Relaxed structures: amorphous Sn67Zn26W7 oxide

A learned potential made each cell by melting and quenching, and DFT then relaxed it at 0 K.

A cell of the glass, with its volume free (O66Sn24W3Zn9), relaxed in r2SCAN+rVV10:
102
Lattice="10.896 0 0 0 10.896 0 0 0 10.896" pbc="T T T"
Sn 1.639 1.685 0.013
O 10.307 3.308 0.147
O 7.341 4.727 0.12
Sn 5.231 1.885 0.433
O 5.711 10.801 0.379
Zn 8.369 2.957 0.537
Zn 10.746 5.195 0.643
O 5.521 7.176 0.645
O 8.835 0.732 0.845
O 1.691 10.606 0.769
O 7.632 9.169 1.033
O 3.354 2.243 1.069
O 10.278 8.948 1.366
Zn 6.254 5.539 1.505
Sn 5.666 9.005 1.478
O 3.658 9.069 1.581
O 6.522 2.551 1.737
Zn 8.953 7.425 1.814
O 0.813 1.701 1.935
Sn 9.017 10.24 2.261
O 10.339 5.989 2.411
O 8.908 3.387 2.486
O 1.301 4.209 2.504
O 7.579 6.397 2.695
O 4.908 4.772 2.761
O 2.299 6.865 2.783
Sn 1.549 10.831 2.771
Zn 2.751 2.7 2.933
O 7.397 0.088 3.32
O 3.236 0.755 3.346
Sn 10.671 2.832 3.292
O 5.601 8.76 3.448
Sn 7.419 2.104 3.474
W 1.1 5.827 3.523
Zn 3.432 8.336 3.469
O 10.521 10.829 3.522
Sn 8.67 5.197 3.792
O 8.85 8.816 3.828
O 1.641 9.303 4.032
O 7.109 3.982 4.26
O 5.648 2.118 4.437
W 5.135 4.051 4.373
O 9.158 1.959 4.546
O 10.434 4.502 4.495
O 1.157 2.245 4.556
O 3.512 3.29 4.706
O 0.134 7.085 4.7
Zn 4.388 0.615 4.772
Sn 7.031 9.449 4.77
O 1.994 5.187 4.935
Sn 10.677 9.239 4.917
O 3.53 7.899 5.349
O 5.253 5.336 5.563
O 8.465 5.812 5.71
O 5.538 10.417 5.751
Sn 1.617 3.474 6.077
O 7.147 8.083 6.249
O 8.384 10.394 6.157
Sn 9.481 1.244 6.37
O 0.173 10.857 6.411
Sn 10.202 6.378 6.494
Zn 6.639 6.221 6.574
O 10.119 8.422 6.638
O 2.41 1.755 7.002
Zn 6.352 0.558 7.149
O 10.732 2.666 7.101
W 3.441 8.234 7.061
O 2.932 9.971 7.11
O 0.603 5.04 7.165
O 7.861 1.905 7.288
O 5.333 2.239 7.449
O 3.049 4.272 7.411
O 4.957 7.316 7.506
O 2.071 7.242 7.658
Sn 8.248 8.802 7.766
Sn 1.459 0.215 8.014
O 9.256 6.905 8.222
O 6.511 5.196 8.316
Sn 3.608 2.576 8.442
Sn 6.828 3.178 8.536
O 6.908 10.212 8.557
O 8.763 4.031 8.788
Sn 2.095 5.476 8.778
Sn 10.662 3.362 9.042
O 7.072 7.599 9.294
O 1.129 9.515 9.257
O 0.255 1.296 9.382
O 3.984 8.678 9.359
O 9.22 9.574 9.42
O 2.974 0.843 9.477
Sn 5.172 7.011 9.537
O 1.934 3.317 9.576
O 0.331 5.319 9.644
Sn 8.157 5.86 9.566
O 4.984 3.171 9.831
O 3.696 5.769 9.846
O 7.181 1.846 10.068
Sn 10.578 8.387 10.323
Sn 7.659 10.723 10.344
Sn 2.603 9.056 10.714
O 1.387 7.482 10.846
O 9.414 6.782 10.886

A cell of the glass, with its volume free (O64Sn24W2Zn10), relaxed in r2SCAN+rVV10:
100
Lattice="10.8128 0 0 0 10.8128 0 0 0 10.8128" pbc="T T T"
O 6.159 1.087 0.002
O 3.458 0.718 0.059
Sn 2.699 2.499 0.377
Sn 8.809 5.423 0.498
O 10.508 6.578 0.532
Sn 7.936 2.038 0.592
O 1.237 3.969 0.571
O 9.057 0.417 0.765
Sn 5.065 5.298 0.817
O 0.698 10.789 0.965
O 5.773 7.222 1.058
Sn 4.999 10.625 1.115
O 9.069 3.624 1.206
O 3.253 6.022 1.414
Zn 2.934 8.027 1.366
Sn 7.393 8.189 1.844
O 9.367 8.84 2.15
O 8.42 6.402 2.188
O 6.664 10.004 2.201
O 2.81 2.896 2.299
O 3.684 9.601 2.322
Sn 2.033 4.791 2.35
O 7.605 2.029 2.542
O 5.52 4.262 2.45
Sn 10.005 10.765 2.541
Sn 10.364 7.104 2.55
O 1.464 7.757 2.732
O 5.016 1.022 2.801
O 0.194 5.212 2.918
O 10.768 1.741 2.959
Zn 9.96 3.459 2.976
Zn 7.065 3.829 3.486
Zn 4.308 3.051 3.671
O 6.623 7.609 3.736
Sn 6.853 0.723 3.846
Sn 3.861 10.681 4.042
O 2.974 4.748 4.123
O 0.437 10.207 4.1
O 8.671 10.714 4.175
Zn 1.326 1.678 4.306
O 8.742 4.042 4.356
O 10.301 7.549 4.497
Sn 1.363 8.44 4.643
O 3.194 1.594 4.731
O 6.093 2.454 4.704
O 0.644 3.398 4.993
O 3.102 9.234 5.099
O 5.85 5.138 5.222
O 5.593 10.495 5.221
W 6.473 6.791 5.314
Sn 1.751 4.929 5.695
O 2.168 6.879 5.83
Sn 10.117 10.622 5.885
Sn 9.721 3.586 6.045
O 8.101 6.621 6.013
O 1.098 0.81 6.218
O 9.172 1.561 6.24
Zn 6.129 3.321 6.347
O 5.356 7.755 6.297
O 10.657 5.467 6.389
Sn 9.914 7.369 6.466
O 0.511 8.9 6.476
Zn 3.439 7.984 6.662
O 8.819 9.257 6.771
O 2.842 3.893 6.998
O 7.993 3.799 7.102
Sn 5.33 10.428 7.262
Sn 2.027 1.967 7.519
O 6.421 1.241 7.667
O 0.168 3.088 7.682
O 3.807 9.328 7.907
O 3.936 1.231 8.025
Zn 8.312 1.69 7.979
O 5.489 3.915 8.116
O 6.954 6.676 8.427
O 9.768 7.351 8.465
O 6.551 9.31 8.452
Zn 3.474 4.832 8.705
Sn 7.329 4.771 8.717
Sn 8.555 9.059 8.844
O 9.111 0.225 8.97
O 1.334 0.369 9.048
O 1.417 5.708 9.025
Sn 5.394 2.178 9.234
O 2.233 2.986 9.281
O 7.511 2.769 9.548
Sn 0.384 3.993 9.47
O 9.343 4.879 9.457
Zn 2.971 9.957 9.588
Sn 0.575 7.417 9.733
Sn 5.813 7.744 9.749
O 4.503 6.142 9.751
O 10.345 9.222 9.968
W 10.704 0.318 10.185
O 10.461 2.139 10.158
O 2.149 8.353 10.397
O 4.709 9.254 10.504
O 4.441 3.463 10.618
O 7.728 8.239 10.564
O 6.933 5.058 10.73

A cell of the glass, with its volume free (O66Sn24W3Zn9), relaxed in r2SCAN+rVV10:
102
Lattice="10.8718 0 0 0 10.8718 0 0 0 10.8718" pbc="T T T"
O 4.245 3.355 0.291
O 7.155 8.59 0.511
Zn 3.476 7.175 0.73
Sn 5.992 10.262 0.722
O 9.18 4.773 0.825
O 5.238 6.459 1.131
O 9.739 10.472 1.09
O 6.665 3.698 1.163
O 4.978 0.986 1.395
O 4.366 9.01 1.598
Sn 0.222 0.879 1.838
O 10.114 2.668 1.781
O 9.684 7.257 1.799
Sn 0.644 8.131 1.823
O 2.173 1.669 1.925
Sn 5.008 4.583 2.015
Zn 8.582 9.111 1.98
Sn 3.286 10.796 1.984
O 2.133 6.923 2.089
O 1.406 9.947 2.12
Sn 8.357 3.444 2.223
O 3.08 4.555 2.515
O 7.645 1.616 2.737
Sn 5.8 7.791 2.679
O 6.615 9.979 2.67
O 0.189 5.321 3.19
O 7.724 7.66 3.164
O 5.533 5.935 3.559
O 9.017 10.131 3.639
O 5.496 3.422 3.684
O 8.173 4.722 3.741
W 1.909 5.305 3.715
O 0.178 0.877 3.855
Sn 9.259 6.543 3.905
O 10.774 8.044 3.907
O 3.543 0.173 3.971
W 7.588 0.31 4.042
Zn 4.433 1.918 4.245
O 5.068 8.497 4.442
Zn 0.034 9.894 4.441
O 2.282 6.749 4.721
O 10.29 3.232 4.907
O 5.971 0.815 4.991
O 2.051 4.12 5.044
Sn 6.463 4.767 4.956
O 8.568 1.326 5.142
O 1.736 9.29 5.511
Sn 3.671 9.645 5.457
W 10.608 1.621 5.611
O 10.332 6.132 5.609
O 7.722 6.572 5.584
O 7.424 9.652 5.615
Sn 0.825 7.563 6.012
Sn 6.257 7.928 6.038
O 1.497 1.569 6.078
O 4.244 2.635 6.133
O 10.245 10.623 6.151
O 5.413 5.811 6.339
Zn 10.53 4.418 6.451
O 6.659 3.394 6.597
O 4.174 0.069 6.933
Sn 5.708 1.433 6.925
O 4.463 8.385 6.882
Sn 2.549 2.934 7.087
Sn 8.69 9.955 7.215
O 9.962 2.101 7.278
O 10.133 8.201 7.275
Zn 8.892 6.623 7.448
O 8.88 4.696 7.466
O 1.778 6.728 7.523
O 7.532 0.95 7.656
O 1.014 3.995 7.738
O 7.266 8.454 7.779
Sn 8.264 2.917 8.009
Sn 5.422 4.84 8.073
O 3.524 4.357 8.284
Zn 3.336 7.739 8.329
O 2.228 9.404 8.554
O 2.537 1.729 8.754
Sn 3.6 10.785 8.904
O 5.113 1.402 8.959
Sn 1.757 5.361 9.046
O 5.284 6.579 8.994
Zn 0.354 9.138 8.993
O 9.521 10.117 9.002
O 6.598 3.652 9.18
O 8.191 6.757 9.467
O 10.643 5.333 9.612
Sn 6.553 7.931 9.582
O 5.2 9.517 9.771
O 8.977 2.519 9.852
O 2.767 6.782 9.939
Zn 9.123 0.544 10.32
Sn 5.916 2.341 10.639
O 0.499 1.581 10.734
Sn 10.487 3.491 10.713
O 1.602 4.01 10.666
O 0.184 8.009 10.664
O 3.006 0.19 10.811
O 7.188 0.792 10.801
Sn 2.508 2.214 10.783
Sn 9.603 6.558 10.782

A cell of the glass, with its volume free (O63Sn24W2Zn9), relaxed in r2SCAN+rVV10:
98
Lattice="10.8564 0 0 0 10.8564 0 0 0 10.8564" pbc="T T T"
O 3.629 4.735 0.004
W 0.963 9.451 0.036
Sn 10.011 6.945 0.147
O 2.637 8.894 0.056
O 4.298 0.038 0.231
Zn 10.78 4.091 0.348
O 9.128 5.105 0.273
O 5.619 7.759 0.291
O 6.565 4.9 0.378
Zn 6.759 2.9 0.663
O 8.27 1.28 0.779
O 10.572 2.334 0.988
O 0.64 5.795 1.001
O 6.715 10.212 1.032
O 0.044 8.452 1.325
O 8.421 7.31 1.356
O 1.096 10.71 1.383
Sn 1.527 1.799 1.577
Sn 6.776 8.337 1.842
O 5.421 2.296 1.938
Sn 7.968 5.341 2.02
Sn 4.899 0.276 2.102
O 8.123 3.372 2.108
O 2.039 3.591 2.32
Sn 9.296 1.789 2.534
Zn 1.738 5.527 2.523
O 3.16 1.219 2.645
O 6.41 6.493 2.701
O 4.948 9.105 2.662
Sn 3.883 3.179 2.907
O 9.631 10.648 2.877
O 3.84 5.207 3.012
Zn 0.386 9.486 3.086
O 0.223 2.018 3.518
O 7.474 8.97 3.614
O 9.138 5.492 3.687
O 2.051 9.238 3.92
O 5.704 0.403 3.973
O 6.558 4.187 4.065
O 8.104 1.433 4.249
Sn 5.305 5.739 4.229
O 1.141 6.065 4.337
O 10.101 8.601 4.634
Sn 5.7 9.246 4.557
Sn 8.752 10.205 4.632
O 4.379 2.722 4.816
Sn 6.326 2.181 4.906
Sn 10.129 6.667 4.949
Zn 8.2 4.539 5.263
O 5.487 7.391 5.279
Sn 0.41 2.003 5.483
O 2.108 0.893 5.741
O 9.892 3.614 5.799
Sn 2.36 9.669 5.762
O 10.005 0.354 5.852
O 4.185 5.272 5.87
O 4.373 9.877 5.921
O 7.239 9.689 6.049
Sn 2.126 5.607 6.076
O 8.411 6.466 6.118
O 1.644 3.622 6.187
Zn 3.279 2.356 6.414
O 7.105 3.372 6.396
O 2.803 7.564 6.479
O 6.086 1.2 6.891
O 0.191 6.097 6.857
O 1.123 9.578 7.284
Sn 4.517 6.685 7.385
Sn 5.683 10.203 7.45
O 0.163 1.919 7.606
Sn 7.988 7.774 7.57
O 9.534 8.967 7.605
Sn 10.524 3.93 7.66
O 6.016 8.134 7.717
Zn 0.456 7.831 7.825
Sn 10.404 10.817 7.822
O 2.856 5.394 8.013
Sn 7.378 2.333 8.054
O 3.663 2.553 8.276
O 3.964 10.287 8.522
O 8.589 0.705 8.635
O 8.73 3.751 8.596
O 5.881 5.538 8.573
O 0.653 4.291 9.329
O 8.606 6.892 9.251
O 3.995 7.388 9.255
Sn 2.643 3.888 9.364
O 6.458 9.988 9.355
Zn 3.57 1.096 9.557
Zn 7.785 5.166 9.558
O 0.597 10.652 9.582
O 6.597 1.892 9.818
O 0.37 7.934 9.751
Sn 4.524 9.147 10.112
W 7.806 0.056 10.408
Sn 5.05 5.961 10.374
O 9.089 9.756 10.527
O 2.348 2.226 10.607

A cell of the glass, with its volume free (O64Sn23W3Zn9), relaxed in r2SCAN+rVV10:
99
Lattice="10.944 0 0 0 10.944 0 0 0 10.944" pbc="T T T"
O 0.403 2.364 0.021
Sn 9.733 1.087 0.078
O 3.266 9.97 0.112
Sn 6.757 2.304 0.279
O 5.528 3.93 0.325
O 10.221 7.498 0.423
O 10.709 10.29 0.473
Zn 3.645 3.5 0.644
O 10.728 4.806 0.593
Sn 1.038 6.362 0.632
O 3.179 6.539 0.695
O 7.924 0.568 0.884
O 7.763 5.63 0.857
O 5.408 0.824 0.971
O 1.453 8.469 1.087
O 5.458 8.675 1.528
Sn 3.488 8.475 1.677
Sn 6.668 10.172 1.678
Sn 0.388 3.259 1.874
O 2.285 3.9 1.928
Sn 10.414 8.849 1.945
Sn 6.368 4.895 2.008
O 9.892 1.778 2.079
O 7.242 3.039 2.141
O 1.563 1.389 2.226
O 8.323 8.954 2.187
O 1.211 6.192 2.715
O 4.692 4.415 2.882
O 3.172 10.075 2.945
Sn 3.014 5.37 3.143
O 10.016 7.258 3.221
Sn 8.311 1.747 3.266
O 3.672 7.28 3.319
O 6.917 0.231 3.416
O 6.683 6.323 3.355
O 0.375 9.893 3.36
W 2.333 0.605 3.595
O 10.491 3.932 3.571
Sn 8.132 7.593 3.872
O 3.567 1.845 3.984
Sn 10.867 5.703 4.342
Zn 5.199 7.172 4.495
O 6.485 8.63 4.618
O 7.779 3.092 4.704
O 9.039 0.673 4.82
O 2.085 4.908 4.879
O 1.142 0.781 4.975
O 8.839 6.071 5.12
O 9.007 9.016 5.131
Sn 10.594 10.34 5.141
Sn 7.381 10.29 5.352
Zn 4.542 1.484 5.576
O 4.752 5.657 5.637
O 3.485 10.731 5.632
O 6.363 0.973 5.926
O 1.773 8.7 6.195
W 7.195 2.82 6.366
O 0.073 5.953 6.412
Sn 3.241 4.702 6.529
O 5.345 3.042 6.593
O 7.598 4.476 7.039
W 3.175 9.673 7.044
Sn 8.986 6.207 7.121
O 4.612 8.624 7.082
O 10.49 10.532 7.062
Zn 5.932 5.653 7.168
O 8.316 1.88 7.373
O 7.148 7.084 7.359
O 7.389 9.86 7.385
O 2.836 2.969 7.496
O 2.679 6.323 7.55
Sn 0.999 7.393 7.653
Zn 10.335 1.284 7.909
O 10.021 7.819 7.898
Zn 9.235 9.506 8.271
O 3.698 10.912 8.285
O 10.918 3.067 8.36
O 4.623 4.878 8.351
Zn 7.32 0.501 8.648
Zn 4.635 2.978 8.61
Sn 6.246 8.476 8.558
O 1.931 9.027 8.587
O 9.131 5.535 9.047
O 1.128 0.638 9.207
O 9.174 0.247 9.286
Sn 1.703 2.622 9.271
O 5.989 1.784 9.354
Sn 3.422 6.111 9.526
O 1.376 6.771 9.634
O 4.939 7.382 9.577
O 7.934 8.378 9.725
O 6.051 10.118 9.698
Zn 9.946 3.953 9.84
O 2.474 4.38 10.108
Sn 4.515 0.319 10.151
O 3.457 2.031 10.189
Sn 1.427 9.948 10.307
O 8.576 2.706 10.468
Sn 8.603 6.757 10.528

A cell of the glass, with its volume free (O63Sn24W2Zn9), relaxed in r2SCAN+rVV10:
98
Lattice="10.8394 0 0 0 10.8394 0 0 0 10.8394" pbc="T T T"
Sn 2.066 3.364 0.093
O 8.425 5.631 0.3
O 5.219 1.225 0.566
O 3.082 7.124 0.556
O 8.422 8.25 0.836
O 5.428 9.034 0.766
O 7.497 3.28 0.944
Sn 5.081 7.06 1.137
Sn 1.419 0.239 1.164
O 0.529 7.609 1.21
O 3.307 4.448 1.252
O 5.719 5.159 1.417
Sn 9.422 3.27 1.531
O 10.412 10.216 1.527
Zn 6.899 1.627 1.575
O 2.653 1.935 1.681
O 0.553 3.518 1.656
O 3.017 10.134 1.826
Zn 7.014 9.289 1.998
Sn 8.459 6.514 2.122
Sn 4.292 0.726 2.288
W 1.961 7.177 2.3
O 8.822 1.561 2.387
O 5.311 2.723 2.64
W 4.552 4.334 2.616
O 6.643 7.349 2.613
O 6.255 0.134 2.659
O 9.036 4.73 2.84
O 3.97 6.673 2.824
O 0.743 1.004 3.046
O 1.33 5.777 3.079
Sn 9.771 0.076 3.354
Sn 1.456 2.849 3.366
O 9.506 7.186 3.632
O 2.035 8.377 3.58
O 3.138 3.78 3.79
O 8.105 9.779 3.907
O 5.574 5.082 4.072
O 5.09 9.111 4.271
O 4.355 0.824 4.377
Sn 5.487 7.131 4.46
Zn 9.926 5.37 4.626
O 10.715 9.539 4.563
O 0.288 3.782 4.719
Sn 6.242 10.799 4.731
O 7.08 1.851 5.116
Zn 6.433 3.678 5.112
Zn 3.248 8.921 5.058
O 9.861 1.079 5.205
Sn 8.98 8.348 5.231
O 7.188 7.266 5.494
O 1.681 1.639 5.632
O 8.447 4.197 5.629
O 3.915 7.165 5.656
Zn 3.626 1.692 5.931
Sn 0.497 10.748 6.074
Sn 8.757 2.354 6.208
O 9.604 6.682 6.224
Sn 1.177 3.514 6.515
O 3.173 3.728 6.468
Zn 2.971 5.864 6.513
O 2.232 9.728 6.491
O 6.638 10.171 6.517
O 5.954 4.615 6.719
Zn 7.631 5.741 6.682
O 9.456 9.577 6.833
O 1.149 5.434 7.016
O 4.799 1.835 7.451
O 10.479 2.767 7.52
Zn 10.702 6.782 7.755
Sn 4.622 3.845 7.945
O 0.746 0.262 8.049
O 8.446 1.417 7.961
Sn 7.93 10.263 8.031
O 3.845 5.605 8.375
O 8.002 5.42 8.59
O 1.318 7.75 8.559
O 7.111 8.487 8.595
Sn 2.197 9.605 8.571
O 3.723 8.185 8.853
Sn 10.263 1.409 9.135
O 6.055 3.186 9.316
O 6.39 10.809 9.318
O 9.752 7.6 9.377
O 3.744 10.613 9.368
Sn 4.914 1.39 9.457
O 3.413 2.846 9.504
Sn 2.555 6.51 9.535
Sn 5.333 9.071 9.58
O 9.318 10.487 9.695
Sn 7.888 7.074 9.782
Sn 7.719 3.989 9.952
O 1.371 4.985 10.026
O 9.483 2.985 10.218
O 5.899 6.93 10.153
O 1.245 9.747 10.404
O 0.924 1.645 10.532
Sn 10.269 8.912 10.807
